Relaxed structures from a DFT study of a neutral B atom on Ga's site in clean GaN(0001)-2×2 with Ga adatoms

They can include metastable forms and reference structures, such as a clean host or a free molecule. Learned potentials proposed many of the starting structures, and made any amorphous part.

A slab (B4F9Ga62H9N60), relaxed in r2SCAN+rVV10 with the first 45 atoms held:
144
Lattice="11.0051 0 0 -5.5026 9.5307 0 0 0 27.5" pbc="T T F"
F 0.544 0.077 6
F 2.546 1.078 6
F 7.915 2.021 6
F 6.047 3.254 6
F 8.049 4.255 6
F 2.412 5.198 6
F 0.545 6.431 6
F 2.546 7.432 6
F -3.091 8.375 6
B 1.834 0 6.457
B 7.337 3.177 6.457
B 1.834 6.354 6.457
H 7.337 0 6.987
H -0.917 1.588 6.987
H 4.586 1.588 6.987
H 1.834 3.177 6.987
H -0.917 4.765 6.987
H 4.585 4.765 6.987
H -3.668 6.354 6.987
H -0.917 7.942 6.987
H 4.585 7.942 6.987
N 1.834 0 7.997
N 7.337 0 7.997
N -0.917 1.588 7.997
N 4.586 1.588 7.997
N 1.834 3.177 7.997
N 7.337 3.177 7.997
N -0.917 4.765 7.997
N 4.585 4.765 7.997
N -3.668 6.354 7.997
N 1.834 6.354 7.997
N -0.917 7.942 7.997
N 4.585 7.942 7.997
Ga 3.668 0 8.635
Ga 9.171 0 8.635
Ga 0.917 1.588 8.635
Ga 6.42 1.588 8.635
Ga -1.834 3.177 8.635
Ga 3.668 3.177 8.635
Ga 0.917 4.765 8.635
Ga 6.42 4.765 8.635
Ga -1.834 6.354 8.635
Ga 3.668 6.354 8.635
Ga -4.585 7.942 8.635
Ga 0.917 7.942 8.635
N 9.172 0.001 10.571
N 0.912 1.594 10.574
N 6.418 1.583 10.579
N -1.827 3.177 10.579
N 3.667 3.179 10.571
N 0.914 4.761 10.579
N 6.417 4.772 10.574
N -1.835 6.353 10.571
N 3.674 6.355 10.579
N 0.914 7.947 10.574
N 6.417 7.935 10.579
N -1.829 9.529 10.579
Ga 1.83 0.002 11.211
Ga -0.914 1.59 11.233
Ga 4.586 1.587 11.226
Ga 1.829 3.174 11.228
Ga 7.337 3.182 11.211
Ga -0.916 4.764 11.232
Ga 4.59 4.769 11.228
Ga 1.833 6.356 11.217
Ga 7.334 6.351 11.233
Ga -0.913 7.941 11.228
Ga 4.586 7.941 11.232
Ga 1.833 9.526 11.228
N 1.826 0.006 13.158
N -0.912 1.588 13.176
N 4.585 1.59 13.166
N 1.827 3.172 13.167
N 7.336 3.187 13.158
N -0.918 4.767 13.173
N 4.593 4.769 13.167
N 7.335 6.349 13.176
N 1.831 6.359 13.167
N -0.909 7.937 13.167
N 4.585 7.944 13.173
N 1.835 9.521 13.167
Ga 9.169 0.002 13.816
Ga 0.919 1.587 13.84
Ga 6.431 1.59 13.792
Ga 3.663 3.186 13.796
Ga 9.167 3.176 13.811
Ga 0.92 4.766 13.811
Ga 6.42 4.763 13.84
Ga -1.835 6.357 13.816
Ga 3.666 6.352 13.811
Ga -4.582 7.945 13.811
Ga 0.917 7.942 13.84
Ga -1.841 9.522 13.792
N 6.438 1.589 15.72
N 3.659 3.193 15.724
N 9.166 3.172 15.749
N 0.924 4.764 15.749
N 3.666 6.348 15.749
N -4.579 7.945 15.749
N -1.844 9.515 15.72
N 9.166 0.005 15.752
N 0.92 1.588 15.811
N 6.418 4.763 15.811
N -1.836 6.361 15.752
N 0.915 7.945 15.811
Ga 4.586 1.588 16.318
Ga 7.348 0.033 16.421
Ga 10.058 1.589 16.417
Ga 7.348 3.145 16.422
Ga 1.856 3.204 16.421
Ga -0.917 4.765 16.393
Ga 4.552 4.76 16.421
Ga 1.849 6.328 16.417
Ga -3.654 6.38 16.417
Ga -0.951 7.949 16.421
Ga 4.586 7.942 16.393
Ga -3.646 9.505 16.422
N 4.586 1.588 18.154
N -0.917 4.765 18.264
N 4.586 7.942 18.264
N 7.345 0.036 18.401
N 10.063 1.589 18.389
N 7.345 3.141 18.401
N 1.861 3.202 18.401
N 4.55 4.755 18.4
N 1.847 6.332 18.389
N -3.656 6.376 18.389
N -0.952 7.954 18.401
N -3.641 9.506 18.401
Ga 0.922 1.589 18.702
Ga 6.417 4.761 18.702
Ga 0.915 7.947 18.701
Ga 3.701 0.057 19.134
Ga 6.354 1.589 19.134
Ga 3.701 3.12 19.133
Ga -1.821 3.199 19.142
Ga 0.892 4.766 19.142
Ga -1.821 6.332 19.141
Ga 3.681 6.376 19.142
Ga 6.394 7.943 19.142
Ga 3.681 9.509 19.141
B 4.585 1.589 20.156
Ga -0.918 4.765 20.795
Ga 4.585 7.942 20.795

A slab (B4F9Ga62H9N60), relaxed in r2SCAN+rVV10 with the first 45 atoms held:
144
Lattice="11.0051 0 0 -5.5026 9.5307 0 0 0 27.5" pbc="T T F"
F 0.544 0.077 6
F 2.546 1.078 6
F 7.915 2.021 6
F 6.047 3.254 6
F 8.049 4.255 6
F 2.412 5.198 6
F 0.545 6.431 6
F 2.546 7.432 6
F -3.091 8.375 6
B 1.834 0 6.457
B 7.337 3.177 6.457
B 1.834 6.354 6.457
H 7.337 0 6.987
H -0.917 1.588 6.987
H 4.586 1.588 6.987
H 1.834 3.177 6.987
H -0.917 4.765 6.987
H 4.585 4.765 6.987
H -3.668 6.354 6.987
H -0.917 7.942 6.987
H 4.585 7.942 6.987
N 1.834 0 7.997
N 7.337 0 7.997
N -0.917 1.588 7.997
N 4.586 1.588 7.997
N 1.834 3.177 7.997
N 7.337 3.177 7.997
N -0.917 4.765 7.997
N 4.585 4.765 7.997
N -3.668 6.354 7.997
N 1.834 6.354 7.997
N -0.917 7.942 7.997
N 4.585 7.942 7.997
Ga 3.668 0 8.635
Ga 9.171 0 8.635
Ga 0.917 1.588 8.635
Ga 6.42 1.588 8.635
Ga -1.834 3.177 8.635
Ga 3.668 3.177 8.635
Ga 0.917 4.765 8.635
Ga 6.42 4.765 8.635
Ga -1.834 6.354 8.635
Ga 3.668 6.354 8.635
Ga -4.585 7.942 8.635
Ga 0.917 7.942 8.635
N 9.17 0.001 10.572
N 0.912 1.59 10.574
N 6.42 1.582 10.578
N -1.828 3.176 10.581
N 3.668 3.177 10.57
N 0.912 4.762 10.577
N 6.42 4.77 10.574
N -1.835 6.355 10.572
N 3.674 6.357 10.577
N 6.418 7.936 10.581
N 0.912 7.95 10.577
N -1.829 9.528 10.578
Ga 1.834 0.001 11.217
Ga -0.914 1.589 11.233
Ga 4.589 1.582 11.221
Ga 1.826 3.174 11.22
Ga 7.336 3.177 11.217
Ga -0.919 4.765 11.232
Ga 4.592 4.771 11.22
Ga 1.832 6.358 11.211
Ga 7.335 6.351 11.233
Ga -0.915 7.943 11.235
Ga 4.588 7.944 11.232
Ga 1.832 9.529 11.235
N 1.835 0.003 13.168
N -0.91 1.587 13.175
N 4.589 1.583 13.156
N 1.823 3.172 13.157
N 7.334 3.178 13.168
N -0.923 4.767 13.173
N 4.595 4.772 13.157
N 7.335 6.346 13.175
N 1.829 6.362 13.158
N -0.914 7.941 13.177
N 4.587 7.948 13.173
N 1.834 9.528 13.177
Ga 3.669 0.001 13.817
Ga 9.171 0.005 13.824
Ga 0.92 1.585 13.835
Ga 6.419 1.588 13.817
Ga 3.667 3.179 13.759
Ga 9.169 3.171 13.816
Ga 0.918 4.77 13.798
Ga 6.421 4.761 13.835
Ga -1.838 6.356 13.824
Ga 3.663 6.355 13.798
Ga -4.579 7.941 13.816
Ga 0.917 7.943 13.841
N 3.663 3.187 15.67
N 0.923 4.77 15.735
N 3.661 6.351 15.735
N 3.676 0.007 15.758
N 9.173 0.011 15.76
N 0.932 1.588 15.808
N 6.41 1.585 15.758
N 9.17 3.163 15.753
N 6.413 4.752 15.808
N -1.845 6.357 15.76
N -4.572 7.936 15.752
N 0.915 7.945 15.802
Ga 7.35 0.029 16.432
Ga 4.569 1.617 16.386
Ga 10.079 1.588 16.436
Ga 7.355 3.136 16.434
Ga 1.864 3.211 16.356
Ga -0.916 4.762 16.393
Ga 4.541 4.756 16.355
Ga 1.844 6.337 16.415
Ga -3.663 6.362 16.436
Ga -0.949 7.945 16.432
Ga 4.588 7.939 16.393
Ga -3.642 9.495 16.434
N 4.38 1.946 18.249
N -0.861 4.737 18.259
N 4.582 7.879 18.259
N 7.33 0.055 18.393
N -0.856 1.59 18.409
N 7.357 3.125 18.394
N 2.102 3.226 18.362
N 4.409 4.558 18.362
N 1.84 6.344 18.38
N 7.305 6.302 18.409
N -0.961 7.976 18.393
N -3.633 9.487 18.393
B 3.664 3.186 18.506
Ga 1.039 1.621 18.702
Ga 6.33 4.676 18.702
Ga 0.905 7.963 18.713
Ga -1.807 3.183 19.136
Ga 0.971 4.75 19.14
Ga -1.809 6.315 19.134
Ga 3.655 6.3 19.14
Ga 6.401 7.922 19.136
Ga 3.69 9.49 19.134
Ga 3.688 0.097 19.276
Ga 6.326 1.62 19.276
Ga 4.345 2.004 20.801
Ga -0.868 4.732 20.772
Ga 4.589 7.883 20.772

A slab (B4F9Ga62H9N60), relaxed in r2SCAN+rVV10 with the first 45 atoms held:
144
Lattice="11.0051 0 0 -5.5026 9.5307 0 0 0 27.5" pbc="T T F"
F 0.544 0.077 6
F 2.546 1.078 6
F 7.915 2.021 6
F 6.047 3.254 6
F 8.049 4.255 6
F 2.412 5.198 6
F 0.545 6.431 6
F 2.546 7.432 6
F -3.091 8.375 6
B 1.834 0 6.457
B 7.337 3.177 6.457
B 1.834 6.354 6.457
H 7.337 0 6.987
H -0.917 1.588 6.987
H 4.586 1.588 6.987
H 1.834 3.177 6.987
H -0.917 4.765 6.987
H 4.585 4.765 6.987
H -3.668 6.354 6.987
H -0.917 7.942 6.987
H 4.585 7.942 6.987
N 1.834 0 7.997
N 7.337 0 7.997
N -0.917 1.588 7.997
N 4.586 1.588 7.997
N 1.834 3.177 7.997
N 7.337 3.177 7.997
N -0.917 4.765 7.997
N 4.585 4.765 7.997
N -3.668 6.354 7.997
N 1.834 6.354 7.997
N -0.917 7.942 7.997
N 4.585 7.942 7.997
Ga 3.668 0 8.635
Ga 9.171 0 8.635
Ga 0.917 1.588 8.635
Ga 6.42 1.588 8.635
Ga -1.834 3.177 8.635
Ga 3.668 3.177 8.635
Ga 0.917 4.765 8.635
Ga 6.42 4.765 8.635
Ga -1.834 6.354 8.635
Ga 3.668 6.354 8.635
Ga -4.585 7.942 8.635
Ga 0.917 7.942 8.635
N 3.679 -0.001 10.577
N 0.914 1.594 10.573
N 6.418 1.583 10.582
N -1.83 3.18 10.577
N 3.672 3.178 10.569
N 0.913 4.763 10.577
N 6.416 4.771 10.577
N -1.835 6.355 10.574
N 3.674 6.353 10.582
N 0.914 7.948 10.577
N 6.415 7.933 10.577
N 3.666 9.528 10.569
Ga 4.587 1.587 11.232
Ga 10.085 1.59 11.217
Ga 1.835 3.18 11.217
Ga 7.335 3.18 11.218
Ga -0.916 4.765 11.232
Ga 4.59 4.767 11.234
Ga 1.832 6.357 11.218
Ga 7.333 6.351 11.234
Ga -0.913 7.944 11.234
Ga 4.586 7.941 11.232
Ga -3.667 9.528 11.201
Ga 1.831 9.527 11.234
N -3.666 9.527 13.141
N 4.583 1.59 13.175
N 10.083 1.587 13.15
N 1.838 3.181 13.15
N 7.334 3.184 13.169
N -0.917 4.765 13.175
N 4.592 4.763 13.178
N 7.333 6.349 13.178
N 1.829 6.359 13.169
N -0.911 7.943 13.178
N 4.585 7.945 13.175
N 1.833 9.524 13.178
Ga 9.173 0.007 13.816
Ga 0.918 1.587 13.772
Ga 6.424 1.59 13.81
Ga 3.661 3.179 13.816
Ga 9.171 3.17 13.811
Ga 0.923 4.762 13.811
Ga 6.42 4.764 13.846
Ga -1.836 6.357 13.815
Ga 3.665 6.351 13.81
Ga -4.58 7.949 13.811
Ga 0.918 7.941 13.846
Ga -1.843 9.529 13.811
N 0.917 1.588 15.691
N 6.428 1.589 15.746
N 3.664 6.347 15.746
N -1.838 6.361 15.749
N 3.649 -0.001 15.753
N 9.18 0.017 15.756
N 3.649 3.178 15.756
N 9.179 3.16 15.753
N 0.928 4.75 15.753
N 6.42 4.765 15.82
N 0.917 7.942 15.82
N -4.575 7.959 15.753
Ga 1.818 0.028 16.402
Ga 7.363 0.03 16.421
Ga -0.885 1.589 16.401
Ga 4.587 1.588 16.387
Ga 1.818 3.149 16.401
Ga 7.363 3.147 16.421
Ga -0.918 4.766 16.387
Ga 4.546 4.758 16.421
Ga 1.847 6.316 16.421
Ga -3.656 6.392 16.421
Ga 4.585 7.941 16.387
Ga -0.956 7.951 16.421
N 4.599 1.588 18.256
N -0.923 4.776 18.256
N 4.579 7.931 18.256
N 7.398 0.032 18.395
N 1.679 0.269 18.372
N -0.606 1.589 18.372
N 1.679 2.908 18.372
N 7.398 3.145 18.395
N 4.527 4.728 18.395
N 1.831 6.284 18.395
N -3.672 6.424 18.395
N -0.975 7.98 18.395
B 0.917 1.589 18.475
Ga 6.42 4.766 18.701
Ga 0.917 7.942 18.701
Ga 9.288 0.022 19.129
Ga 3.591 0.09 19.131
Ga 6.403 1.589 19.122
Ga 3.591 3.087 19.129
Ga -1.717 3.155 19.13
Ga 0.878 4.653 19.13
Ga -1.826 6.34 19.121
Ga 3.677 6.368 19.122
Ga -4.625 8.055 19.13
Ga 4.593 1.589 20.792
Ga -0.922 4.772 20.792
Ga 4.581 7.935 20.792

A slab (B4F9Ga62H9N60), relaxed in r2SCAN+rVV10 with the first 45 atoms held:
144
Lattice="11.0051 0 0 -5.5026 9.5307 0 0 0 27.5" pbc="T T F"
F 0.544 0.077 6
F 2.546 1.078 6
F 7.915 2.021 6
F 6.047 3.254 6
F 8.049 4.255 6
F 2.412 5.198 6
F 0.545 6.431 6
F 2.546 7.432 6
F -3.091 8.375 6
B 1.834 0 6.457
B 7.337 3.177 6.457
B 1.834 6.354 6.457
H 7.337 0 6.987
H -0.917 1.588 6.987
H 4.586 1.588 6.987
H 1.834 3.177 6.987
H -0.917 4.765 6.987
H 4.585 4.765 6.987
H -3.668 6.354 6.987
H -0.917 7.942 6.987
H 4.585 7.942 6.987
N 1.834 0 7.997
N 7.337 0 7.997
N -0.917 1.588 7.997
N 4.586 1.588 7.997
N 1.834 3.177 7.997
N 7.337 3.177 7.997
N -0.917 4.765 7.997
N 4.585 4.765 7.997
N -3.668 6.354 7.997
N 1.834 6.354 7.997
N -0.917 7.942 7.997
N 4.585 7.942 7.997
Ga 3.668 0 8.635
Ga 9.171 0 8.635
Ga 0.917 1.588 8.635
Ga 6.42 1.588 8.635
Ga -1.834 3.177 8.635
Ga 3.668 3.177 8.635
Ga 0.917 4.765 8.635
Ga 6.42 4.765 8.635
Ga -1.834 6.354 8.635
Ga 3.668 6.354 8.635
Ga -4.585 7.942 8.635
Ga 0.917 7.942 8.635
N 9.167 0 10.573
N 0.917 1.594 10.579
N 6.419 1.582 10.571
N -1.831 3.177 10.581
N 3.667 3.179 10.563
N 0.916 4.756 10.581
N 6.415 4.768 10.579
N -1.832 6.357 10.573
N 3.677 6.351 10.581
N 6.418 7.94 10.581
N 0.912 7.951 10.579
N -1.829 9.529 10.571
Ga 1.841 0.003 11.22
Ga 7.329 0.004 11.236
Ga -0.913 1.59 11.224
Ga 4.586 1.587 11.205
Ga 1.84 3.173 11.236
Ga 7.33 3.173 11.22
Ga -0.916 4.764 11.228
Ga 4.586 4.759 11.236
Ga 1.833 6.356 11.208
Ga 7.334 6.351 11.224
Ga 4.586 7.941 11.228
Ga -0.917 7.951 11.236
N 4.585 1.59 13.119
N 1.852 0.01 13.173
N 7.321 0.01 13.182
N -0.913 1.587 13.163
N 1.853 3.167 13.182
N 7.319 3.166 13.173
N 4.584 4.744 13.182
N -0.918 4.766 13.171
N 7.336 6.35 13.163
N 1.832 6.358 13.154
N 4.585 7.943 13.171
N -0.918 7.961 13.182
Ga 3.692 0.044 13.839
Ga 9.16 0.006 13.802
Ga 0.915 1.587 13.823
Ga 6.37 1.59 13.839
Ga 3.694 3.133 13.843
Ga 9.158 3.171 13.798
Ga 0.928 4.761 13.798
Ga 6.422 4.766 13.823
Ga 3.667 6.342 13.798
Ga -1.834 6.366 13.803
Ga 0.92 7.938 13.823
Ga -4.574 7.95 13.798
N 9.124 0.014 15.735
N 9.124 3.163 15.732
N 0.953 4.733 15.731
N 3.679 6.307 15.731
N -1.823 6.401 15.735
N -4.55 7.976 15.732
N 3.792 0.215 15.795
N 0.902 1.588 15.782
N 6.172 1.589 15.795
N 3.792 2.962 15.797
N 6.427 4.778 15.782
N 0.925 7.929 15.782
Ga 1.905 0.023 16.379
Ga 7.281 0.05 16.379
B 4.585 1.589 16.383
Ga 10.043 1.589 16.397
Ga 7.281 3.127 16.379
Ga 1.905 3.154 16.379
Ga 4.57 4.693 16.379
Ga -0.917 4.765 16.363
Ga 1.857 6.314 16.398
Ga -3.646 6.393 16.398
Ga 4.586 7.942 16.363
Ga -0.932 8.016 16.379
N 4.586 1.588 17.923
N -0.917 4.765 18.231
N 4.586 7.942 18.231
N 7.35 0.019 18.341
N 1.844 3.198 18.341
N 7.351 3.157 18.341
N 4.562 4.768 18.34
N -0.941 7.94 18.341
N -3.658 9.509 18.341
N 10.054 1.588 18.367
N 1.851 6.324 18.368
N -3.652 6.383 18.368
Ga 0.913 1.588 18.669
Ga 6.422 4.769 18.669
Ga 0.919 7.938 18.669
Ga 3.703 0.059 18.976
Ga 6.351 1.588 18.975
Ga 3.703 3.117 18.974
Ga -1.83 3.203 19.103
Ga 0.893 4.756 19.104
Ga -1.814 6.337 19.103
Ga 3.689 6.37 19.104
Ga 6.395 7.951 19.104
Ga 3.673 9.505 19.103
Ga 4.585 1.589 20.61
Ga -0.918 4.765 20.756
Ga 4.585 7.942 20.756

A slab (B4F9Ga62H9N60), relaxed in r2SCAN+rVV10 with the first 45 atoms held:
144
Lattice="11.0051 0 0 -5.5026 9.5307 0 0 0 27.5" pbc="T T F"
F 0.544 0.077 6
F 2.546 1.078 6
F 7.915 2.021 6
F 6.047 3.254 6
F 8.049 4.255 6
F 2.412 5.198 6
F 0.545 6.431 6
F 2.546 7.432 6
F -3.091 8.375 6
B 1.834 0 6.457
B 7.337 3.177 6.457
B 1.834 6.354 6.457
H 7.337 0 6.987
H -0.917 1.588 6.987
H 4.586 1.588 6.987
H 1.834 3.177 6.987
H -0.917 4.765 6.987
H 4.585 4.765 6.987
H -3.668 6.354 6.987
H -0.917 7.942 6.987
H 4.585 7.942 6.987
N 1.834 0 7.997
N 7.337 0 7.997
N -0.917 1.588 7.997
N 4.586 1.588 7.997
N 1.834 3.177 7.997
N 7.337 3.177 7.997
N -0.917 4.765 7.997
N 4.585 4.765 7.997
N -3.668 6.354 7.997
N 1.834 6.354 7.997
N -0.917 7.942 7.997
N 4.585 7.942 7.997
Ga 3.668 0 8.635
Ga 9.171 0 8.635
Ga 0.917 1.588 8.635
Ga 6.42 1.588 8.635
Ga -1.834 3.177 8.635
Ga 3.668 3.177 8.635
Ga 0.917 4.765 8.635
Ga 6.42 4.765 8.635
Ga -1.834 6.354 8.635
Ga 3.668 6.354 8.635
Ga -4.585 7.942 8.635
Ga 0.917 7.942 8.635
N 3.674 0.002 10.582
N 9.171 0.003 10.572
N 0.912 1.592 10.567
N 6.414 1.582 10.581
N -1.826 3.177 10.583
N 3.67 3.178 10.564
N 0.914 4.762 10.571
N 6.412 4.772 10.577
N -1.834 6.352 10.573
N 3.673 6.351 10.583
N 0.916 7.946 10.577
N 6.419 7.938 10.581
Ga 1.83 0.008 11.218
Ga -0.908 1.59 11.234
Ga 4.582 1.594 11.235
Ga 1.831 3.174 11.204
Ga 7.334 3.18 11.21
Ga -0.909 4.764 11.235
Ga 4.585 4.761 11.237
Ga 1.83 6.35 11.221
Ga 7.334 6.351 11.231
Ga -0.913 7.943 11.226
Ga 4.586 7.941 11.226
Ga 1.831 9.528 11.231
N 1.831 3.17 13.119
N 1.826 0.021 13.169
N -0.896 1.591 13.178
N 4.572 1.606 13.179
N 7.33 3.184 13.156
N -0.898 4.763 13.179
N 4.578 4.75 13.184
N 1.825 6.341 13.175
N 7.335 6.348 13.174
N -0.909 7.939 13.165
N 4.586 7.946 13.164
N 1.832 9.526 13.174
Ga 9.175 0.009 13.807
Ga 6.414 1.594 13.801
Ga 3.616 3.181 13.836
Ga 9.164 3.176 13.791
Ga 0.947 4.724 13.832
Ga 6.411 4.762 13.835
Ga -1.828 6.351 13.806
Ga 3.667 6.355 13.798
Ga 0.921 7.932 13.835
Ga -4.58 7.952 13.802
Ga -1.835 9.526 13.791
Ga 0.941 1.626 13.855
N 9.192 0.039 15.74
N 6.382 1.6 15.735
N 9.151 3.175 15.72
N -1.806 6.328 15.738
N 3.673 6.363 15.726
N -4.563 7.981 15.737
N -1.827 9.514 15.719
N 1.043 1.807 15.837
N 3.404 3.188 15.787
N 1.059 4.543 15.785
N 6.378 4.761 15.801
N 0.934 7.904 15.801
B 1.853 3.21 16.336
Ga 1.869 0.039 16.383
Ga 7.35 0.036 16.403
Ga -0.901 1.639 16.383
Ga 4.51 1.616 16.356
Ga 7.339 3.153 16.401
Ga -0.855 4.714 16.356
Ga 4.483 4.745 16.394
Ga 1.866 6.255 16.394
Ga -3.645 6.384 16.403
Ga -0.939 7.933 16.401
Ga 4.592 7.954 16.379
N 1.862 3.227 17.959
N 4.587 1.589 18.217
N -0.917 4.767 18.218
N 4.591 7.952 18.243
N 1.852 -0.001 18.347
N 10.078 1.604 18.347
N 7.348 0.043 18.38
N 7.348 3.161 18.368
N 4.55 4.777 18.353
N 1.861 6.329 18.354
N -3.639 6.386 18.38
N -0.937 7.945 18.368
Ga 0.954 1.652 18.544
Ga 6.412 4.777 18.668
Ga 0.931 7.942 18.668
Ga 3.603 3.16 18.969
Ga 0.935 4.701 18.97
Ga 3.674 0.02 19.116
Ga 6.365 1.613 19.111
Ga -1.821 3.192 19.115
Ga -1.786 6.319 19.111
Ga 3.686 6.386 19.126
Ga 6.403 7.969 19.114
Ga 3.699 9.53 19.113
Ga 4.483 1.658 20.721
Ga -0.807 4.712 20.721
Ga 4.595 7.961 20.768

A slab (B4F9Ga62H9N60), relaxed in r2SCAN+rVV10 with the first 45 atoms held:
144
Lattice="11.0051 0 0 -5.5026 9.5307 0 0 0 27.5" pbc="T T F"
F 0.544 0.077 6
F 2.546 1.078 6
F 7.915 2.021 6
F 6.047 3.254 6
F 8.049 4.255 6
F 2.412 5.198 6
F 0.545 6.431 6
F 2.546 7.432 6
F -3.091 8.375 6
B 1.834 0 6.457
B 7.337 3.177 6.457
B 1.834 6.354 6.457
H 7.337 0 6.987
H -0.917 1.588 6.987
H 4.586 1.588 6.987
H 1.834 3.177 6.987
H -0.917 4.765 6.987
H 4.585 4.765 6.987
H -3.668 6.354 6.987
H -0.917 7.942 6.987
H 4.585 7.942 6.987
N 1.834 0 7.997
N 7.337 0 7.997
N -0.917 1.588 7.997
N 4.586 1.588 7.997
N 1.834 3.177 7.997
N 7.337 3.177 7.997
N -0.917 4.765 7.997
N 4.585 4.765 7.997
N -3.668 6.354 7.997
N 1.834 6.354 7.997
N -0.917 7.942 7.997
N 4.585 7.942 7.997
Ga 3.668 0 8.635
Ga 9.171 0 8.635
Ga 0.917 1.588 8.635
Ga 6.42 1.588 8.635
Ga -1.834 3.177 8.635
Ga 3.668 3.177 8.635
Ga 0.917 4.765 8.635
Ga 6.42 4.765 8.635
Ga -1.834 6.354 8.635
Ga 3.668 6.354 8.635
Ga -4.585 7.942 8.635
Ga 0.917 7.942 8.635
N 3.668 3.177 10.54
N 3.681 0.02 10.588
N 9.171 0.001 10.571
N 0.929 1.61 10.584
N 6.396 1.588 10.588
N -1.827 3.176 10.573
N 0.929 4.744 10.588
N 6.395 4.766 10.584
N 3.681 6.333 10.588
N -1.835 6.354 10.571
N 0.913 7.949 10.569
N 6.417 7.935 10.573
Ga 1.832 0.002 11.2
Ga 7.326 0.006 11.221
Ga -0.902 1.592 11.221
Ga 7.336 3.179 11.2
Ga -0.905 4.762 11.219
Ga 7.326 6.342 11.22
Ga 1.832 6.358 11.199
Ga 4.583 7.93 11.219
Ga -0.917 7.955 11.221
Ga 4.561 1.631 11.265
Ga 1.882 3.174 11.266
Ga 4.564 4.722 11.266
N 7.347 3.182 13.139
N 1.824 6.372 13.138
N -3.678 9.525 13.139
N 7.306 0.029 13.157
N -0.866 1.595 13.158
N 4.455 1.814 13.231
N 2.094 3.173 13.233
N 4.459 4.538 13.233
N -0.874 4.759 13.155
N 7.305 6.313 13.158
N 4.57 7.901 13.154
N -0.927 7.984 13.158
Ga 9.17 0.003 13.782
Ga 3.65 0.069 13.781
Ga 0.988 1.608 13.811
Ga 6.369 1.639 13.781
Ga -1.824 3.174 13.782
B 3.667 3.179 13.788
Ga 0.99 4.746 13.778
Ga 6.367 4.714 13.811
Ga 3.648 6.281 13.778
Ga -1.836 6.356 13.782
Ga 6.417 7.932 13.782
Ga 0.911 7.953 13.814
N 3.668 3.178 15.424
N 9.168 0.004 15.71
N 6.427 1.594 15.705
N -1.831 3.17 15.71
N 0.93 4.769 15.702
N 3.659 6.345 15.702
N -1.836 6.359 15.71
N -4.581 7.937 15.71
N -1.843 9.528 15.705
N 0.923 1.584 15.766
N 6.421 4.758 15.766
N 0.915 7.945 15.775
Ga 4.567 1.62 16.273
Ga 1.89 3.201 16.289
Ga 4.537 4.729 16.289
Ga -0.908 4.764 16.345
Ga 4.582 7.934 16.345
Ga 7.349 0.033 16.373
Ga 10.063 1.587 16.372
Ga 7.359 3.148 16.375
Ga 1.848 6.33 16.377
Ga -3.654 6.375 16.373
Ga -0.951 7.948 16.373
Ga -3.655 9.497 16.375
N 4.572 1.612 18.153
N -0.918 4.768 18.213
N 4.584 7.944 18.213
N 7.349 0.033 18.343
N 10.063 1.59 18.345
N 1.867 3.212 18.267
N 7.352 3.157 18.339
N 4.539 4.754 18.266
N 1.844 6.337 18.34
N -3.657 6.376 18.345
N -0.951 7.949 18.342
N -3.658 9.507 18.339
Ga 0.928 1.606 18.62
Ga 6.4 4.765 18.62
Ga 0.913 7.949 18.654
Ga 3.681 0.045 19.064
Ga 6.375 1.6 19.063
Ga -1.822 3.201 19.097
Ga 3.676 3.164 19.055
Ga 0.9 4.756 19.063
Ga -1.818 6.329 19.094
Ga 3.686 6.364 19.062
Ga 6.393 7.944 19.097
Ga 3.683 9.505 19.094
Ga 4.571 1.614 20.709
Ga -0.892 4.757 20.738
Ga 4.58 7.916 20.738
